Relaxed point defects in Cd5TeSe4 (P3m1)

Each is one defect in a periodic cell, named by the atoms that it adds and removes. Nearby atoms may have rearranged, and its site needn't be the most stable one. Unless it was free, the lattice is the bulk crystal's, which may come from another functional.

Cd in place of one Se atom (Cd41Se31Te8, charge +1, atomic moments summing to 0.5 μB), relaxed in r2SCAN+rVV10:
80
Lattice="8.7477 0 0 4.3739 7.5757 0 0 0 35.7115" pbc="T T T"
Cd 4.421 0.049 0.116
Cd 6.527 3.856 0.203
Cd 4.388 7.524 0.193
Se 8.728 2.517 0.814
Se 4.326 2.557 0.903
Se 10.916 6.265 0.896
Se 6.615 6.361 0.962
Cd 8.698 2.489 3.503
Cd 4.306 2.499 3.573
Cd 6.53 6.291 3.627
Cd 10.881 6.258 3.567
Se 6.532 3.757 4.327
Se 13.078 7.562 4.327
Se 10.879 3.755 4.357
Se 8.736 7.568 4.367
Cd 0.027 0.037 6.989
Cd 4.414 0.038 7.023
Cd 2.21 3.817 7.013
Cd 6.596 3.814 6.989
Se 8.759 2.54 7.806
Se 4.391 2.553 7.805
Se 6.575 6.33 7.784
Se 10.957 6.33 7.806
Cd 6.531 6.288 10.433
Cd 4.344 2.501 10.453
Cd 8.713 2.498 10.453
Cd 10.905 6.288 10.454
Se 6.545 3.781 11.257
Se 10.917 3.774 11.257
Se 8.73 7.563 11.259
Se 13.11 7.561 11.257
Cd 0.052 0.03 13.889
Cd 4.417 0.033 13.896
Cd 2.233 3.821 13.891
Cd 6.606 3.828 13.889
Se 4.405 2.548 14.713
Se 8.776 2.544 14.707
Se 6.591 6.333 14.729
Se 10.968 6.333 14.71
Cd 4.346 2.501 17.337
Cd 8.712 2.492 17.327
Cd 10.914 6.28 17.333
Cd 6.528 6.278 17.355
Se 6.551 3.766 18.193
Se 10.914 3.767 18.176
Se 8.741 7.56 18.154
Se 13.107 7.564 18.188
Cd 4.417 0.025 20.764
Cd 8.772 0.045 20.803
Cd 2.214 3.808 20.787
Cd 6.608 3.794 20.809
Se 4.381 2.529 21.635
Se 6.582 6.327 21.601
Se 10.946 6.315 21.643
Se 8.769 2.535 21.724
Cd 4.283 2.488 24.229
Cd 10.878 6.248 24.237
Cd 6.562 6.314 24.184
Cd 8.482 2.342 24.314
Te 6.416 3.832 25.431
Te 8.743 7.565 25.404
Te 10.815 3.717 25.458
Te 4.346 7.41 25.475
Cd 9.061 2.748 27.819
Cd 2.857 4.188 28.115
Cd 4.42 0.024 28.172
Cd 6.659 3.888 28.321
Cd 0.113 0.111 28.389
Se 6.647 6.377 29.136
Se 4.526 2.52 29.179
Se 10.997 6.453 29.2
Cd 6.861 6.442 31.703
Cd 4.199 2.587 31.809
Cd 10.898 6.121 31.828
Cd 8.146 2.139 32.796
Te 10.598 3.584 32.826
Te 4.55 0.109 32.978
Te 6.258 4.052 33.045
Te 4.472 7.124 33.046
Cd 2.196 3.802 35.655

Cd in place of one Te atom (Cd41Se32Te7, charge +2), relaxed in r2SCAN+rVV10:
80
Lattice="8.7477 0 0 4.3739 7.5757 0 0 0 35.7115" pbc="T T T"
Cd 6.554 3.758 0.079
Cd 4.426 0.036 0.155
Cd 2.26 3.781 0.156
Se 4.404 2.518 0.943
Se 8.769 2.605 0.9
Se 6.667 6.248 0.9
Se 10.964 6.304 0.863
Cd 0.097 0.029 1.162
Cd 4.346 2.477 3.629
Cd 8.733 2.595 3.643
Cd 6.648 6.209 3.639
Cd 10.855 6.238 3.595
Se 4.393 7.555 4.168
Se 6.528 3.737 4.418
Se 2.204 3.767 4.41
Se 8.761 7.56 4.414
Cd 0.033 0.017 6.971
Cd 4.413 0.029 7.112
Cd 2.227 3.812 7.108
Cd 6.59 3.806 7.115
Se 8.772 2.508 7.782
Se 6.562 6.338 7.785
Se 10.98 6.337 7.798
Se 4.393 2.537 7.852
Cd 4.339 2.502 10.534
Cd 8.716 2.49 10.475
Cd 6.516 6.298 10.478
Cd 10.917 6.3 10.487
Se 6.553 3.783 11.254
Se 10.904 3.785 11.256
Se 8.728 7.552 11.257
Se 13.105 7.568 11.28
Cd 0.022 0.034 13.943
Cd 4.392 0.025 13.922
Cd 6.583 3.821 13.918
Cd 10.948 3.822 13.92
Se 4.377 2.543 14.712
Se 8.751 2.547 14.734
Se 6.567 6.328 14.733
Se 10.939 6.331 14.73
Cd 4.322 2.491 17.351
Cd 8.695 2.492 17.372
Cd 6.512 6.274 17.372
Cd 10.879 6.273 17.37
Se 6.521 3.763 18.205
Se 10.902 3.762 18.203
Se 8.712 7.558 18.197
Se 13.085 7.553 18.192
Cd 0.022 0.021 20.807
Cd 4.397 0.026 20.814
Cd 2.216 3.798 20.82
Cd 6.585 3.803 20.822
Se 4.382 2.527 21.696
Se 8.754 2.524 21.684
Se 6.565 6.319 21.672
Se 10.941 6.315 21.667
Cd 4.294 2.445 24.287
Cd 8.662 2.449 24.272
Cd 6.509 6.249 24.257
Cd 10.898 6.253 24.251
Te 6.5 3.74 25.43
Te 10.867 3.74 25.419
Te 8.716 7.5 25.434
Te 4.34 7.517 25.456
Cd 2.207 3.781 28.16
Cd 6.576 3.774 28.174
Cd 4.375 7.533 28.199
Cd 8.779 7.537 28.18
Se 4.371 2.485 29.049
Se 8.746 2.476 29.107
Se 6.55 6.281 29.14
Se 10.929 6.265 29.173
Cd 4.444 2.525 31.599
Cd 8.8 2.73 31.64
Cd 10.691 6.12 31.733
Cd 6.77 6.207 31.684
Te 4.374 0.073 32.992
Te 2.282 3.68 32.996
Te 6.575 3.751 32.953
Cd 13.039 7.527 32.993

Cd in place of one Te atom (Cd41Se32Te7, charge -2), relaxed in r2SCAN+rVV10:
80
Lattice="8.7477 0 0 4.3739 7.5757 0 0 0 35.7115" pbc="T T T"
Se 8.787 2.578 0.829
Se 6.589 6.382 0.82
Se 10.976 6.378 0.831
Se 4.416 2.614 0.851
Cd 6.532 6.306 3.447
Cd 4.349 2.53 3.476
Cd 8.721 2.513 3.456
Cd 10.911 6.307 3.458
Se 4.365 0.011 4.321
Se 8.742 0.006 4.332
Se 6.561 3.801 4.332
Se 10.921 3.799 4.333
Cd 0.052 0.044 6.973
Cd 4.424 0.043 6.962
Cd 2.237 3.831 6.973
Cd 6.615 3.831 6.973
Se 4.409 2.553 7.82
Se 8.783 2.553 7.827
Se 6.597 6.343 7.822
Se 10.967 6.345 7.82
Cd 4.358 2.504 10.472
Cd 8.732 2.503 10.479
Cd 6.547 6.294 10.474
Cd 10.915 6.297 10.472
Se 2.188 3.785 11.305
Se 6.56 3.783 11.307
Se 4.374 7.565 11.312
Se 8.747 7.571 11.32
Cd 0.046 0.018 13.979
Cd 4.418 0.033 13.989
Cd 2.235 3.83 13.969
Cd 6.603 3.825 13.972
Se 8.78 2.541 14.762
Se 4.403 2.551 14.792
Se 6.591 6.328 14.815
Se 10.961 6.333 14.817
Cd 8.742 2.495 17.435
Cd 4.352 2.518 17.472
Cd 6.537 6.276 17.507
Cd 10.9 6.297 17.509
Se 4.352 0.013 18.271
Se 6.576 3.753 18.28
Se 10.921 3.775 18.28
Se 13.115 7.573 18.273
Cd 4.371 0.087 20.978
Cd 8.78 0.12 20.972
Cd 6.728 3.72 20.98
Cd 10.845 3.732 20.984
Se 6.574 6.294 21.639
Se 10.926 6.319 21.594
Se 4.39 2.608 21.746
Se 8.788 2.49 22.029
Cd 10.869 6.548 24.242
Cd 6.366 6.02 24.285
Cd 4.469 2.69 24.448
Cd 8.438 0.82 25.165
Te 7.056 3.288 25.326
Te 4.122 0.058 25.375
Te 10.841 3.932 25.385
Cd 4.435 5.669 26.125
Cd 8.771 0.179 28.01
Cd 6.478 4.03 27.974
Cd 4.366 0.118 28.212
Cd 10.868 3.966 28.231
Se 4.334 2.671 29.044
Se 8.665 2.668 29.056
Se 6.575 6.451 29.15
Se 10.906 6.474 29.142
Cd 8.733 2.519 31.635
Cd 4.355 2.591 31.643
Cd 6.559 6.317 31.725
Cd 10.791 6.332 31.727
Te 8.701 0.005 32.83
Te 4.314 0.115 32.922
Te 6.573 3.794 32.871
Te 10.91 3.809 32.876
Cd 0.051 0.082 35.601
Cd 6.626 3.868 35.649
Cd 4.433 0.102 35.691
Cd 2.241 3.866 35.654

Cd in place of one Te atom (Cd41Se32Te7, charge +1, atomic moments summing to 0.4 μB), relaxed in r2SCAN+rVV10:
80
Lattice="8.7477 0 0 4.3739 7.5757 0 0 0 35.7115" pbc="T T T"
Cd 4.437 0.039 0.016
Cd 2.28 3.798 0.033
Cd 6.523 3.756 0.042
Cd 0.105 0.053 0.945
Se 4.379 2.496 0.939
Se 8.776 2.638 0.908
Se 6.678 6.257 0.905
Se 10.964 6.311 0.864
Cd 4.34 2.468 3.6
Cd 8.734 2.581 3.604
Cd 6.63 6.222 3.602
Cd 10.866 6.242 3.56
Se 4.388 7.556 4.202
Se 6.53 3.741 4.411
Se 2.202 3.769 4.416
Se 8.761 7.551 4.421
Cd 0.038 0.019 6.929
Cd 4.417 0.025 7.093
Cd 2.23 3.813 7.088
Cd 6.602 3.81 7.083
Se 8.775 2.506 7.801
Se 6.563 6.337 7.804
Se 10.986 6.337 7.817
Se 4.401 2.537 7.855
Cd 4.339 2.497 10.516
Cd 8.714 2.486 10.471
Cd 6.514 6.291 10.474
Cd 10.914 6.293 10.483
Se 6.55 3.778 11.272
Se 10.906 3.778 11.273
Se 8.727 7.551 11.272
Se 13.105 7.564 11.294
Cd 0.022 0.032 13.948
Cd 4.394 0.025 13.929
Cd 2.205 3.819 13.929
Cd 6.583 3.818 13.928
Se 4.379 2.54 14.736
Se 8.753 2.545 14.748
Se 6.568 6.326 14.748
Se 10.939 6.328 14.746
Cd 4.323 2.488 17.381
Cd 8.696 2.492 17.391
Cd 6.512 6.273 17.391
Cd 10.882 6.274 17.389
Se 6.524 3.763 18.221
Se 10.902 3.763 18.217
Se 8.714 7.554 18.214
Se 13.087 7.553 18.209
Cd 0.025 0.016 20.838
Cd 4.396 0.017 20.846
Cd 2.211 3.799 20.849
Cd 6.584 3.801 20.854
Se 4.379 2.523 21.694
Se 8.755 2.522 21.694
Se 6.566 6.315 21.689
Se 10.943 6.314 21.683
Cd 4.306 2.46 24.305
Cd 8.689 2.459 24.305
Cd 6.511 6.262 24.298
Cd 10.899 6.261 24.29
Te 6.515 3.743 25.428
Te 10.887 3.75 25.441
Te 8.719 7.522 25.446
Te 13.091 7.529 25.469
Cd 0.083 0.029 28.249
Cd 2.236 3.795 28.218
Cd 6.608 3.789 28.203
Cd 8.8 7.568 28.225
Se 4.407 2.51 29.088
Se 8.778 2.539 29.129
Se 6.605 6.288 29.129
Se 10.981 6.305 29.128
Cd 4.456 2.537 31.676
Cd 8.689 2.47 31.743
Cd 10.686 6.112 31.691
Cd 6.507 6.21 31.739
Cd 13.046 7.499 32.779
Te 4.33 0.018 32.904
Te 2.224 3.677 32.927
Te 6.581 3.757 32.976

Cd in place of one Te atom (Cd41Se32Te7, charge -1, atomic moments summing to 0.5 μB), relaxed in r2SCAN+rVV10:
80
Lattice="8.7477 0 0 4.3739 7.5757 0 0 0 35.7115" pbc="T T T"
Se 8.784 2.584 0.837
Se 6.589 6.381 0.822
Se 10.973 6.38 0.827
Se 4.408 2.614 0.852
Cd 4.349 2.532 3.481
Cd 8.723 2.517 3.467
Cd 6.533 6.309 3.453
Cd 10.913 6.31 3.458
Se 4.367 0.012 4.32
Se 8.742 0.009 4.331
Se 6.56 3.804 4.332
Se 10.923 3.803 4.333
Cd 0.051 0.044 6.971
Cd 4.423 0.043 6.961
Cd 2.237 3.833 6.974
Cd 6.613 3.832 6.973
Se 4.408 2.553 7.815
Se 8.783 2.554 7.822
Se 6.596 6.344 7.817
Se 10.966 6.346 7.816
Cd 4.358 2.505 10.467
Cd 8.733 2.505 10.474
Cd 6.547 6.297 10.468
Cd 10.915 6.298 10.467
Se 2.189 3.787 11.299
Se 6.56 3.785 11.295
Se 4.373 7.568 11.303
Se 8.747 7.573 11.311
Cd 0.041 0.018 13.968
Cd 4.417 0.03 13.978
Cd 2.235 3.83 13.963
Cd 6.6 3.824 13.958
Se 4.402 2.548 14.785
Se 8.777 2.541 14.752
Se 6.588 6.327 14.799
Se 10.96 6.333 14.812
Cd 8.737 2.498 17.417
Cd 4.353 2.519 17.461
Cd 6.532 6.275 17.481
Cd 10.904 6.295 17.499
Se 4.348 0.008 18.257
Se 8.743 0 18.271
Se 6.576 3.757 18.277
Se 10.918 3.773 18.27
Cd 4.35 0.067 20.947
Cd 8.771 0.135 20.954
Cd 6.74 3.715 20.963
Cd 10.832 3.733 20.962
Se 10.915 6.323 21.593
Se 4.385 2.596 21.696
Se 6.55 6.283 21.671
Se 8.789 2.493 22.043
Cd 10.812 6.562 24.218
Cd 6.481 6.049 24.301
Cd 4.422 2.658 24.358
Cd 8.368 0.85 25.15
Te 6.971 3.356 25.319
Te 4.127 0.083 25.431
Te 10.878 3.967 25.381
Cd 4.443 5.683 26.139
Cd 6.496 3.992 28.025
Cd 0.078 0.111 28.071
Cd 10.878 3.955 28.236
Cd 4.392 0.115 28.275
Se 8.685 2.619 29.025
Se 4.338 2.668 29.056
Se 6.621 6.407 29.18
Se 10.928 6.452 29.156
Cd 8.737 2.516 31.628
Cd 4.355 2.606 31.664
Cd 6.552 6.311 31.77
Cd 10.805 6.342 31.757
Te 8.704 0.017 32.848
Te 4.315 0.122 32.919
Te 6.585 3.782 32.877
Te 10.902 3.811 32.874
Cd 0.051 0.089 35.628
Cd 4.429 0.102 35.696
Cd 2.234 3.868 35.661
Cd 6.62 3.867 35.663
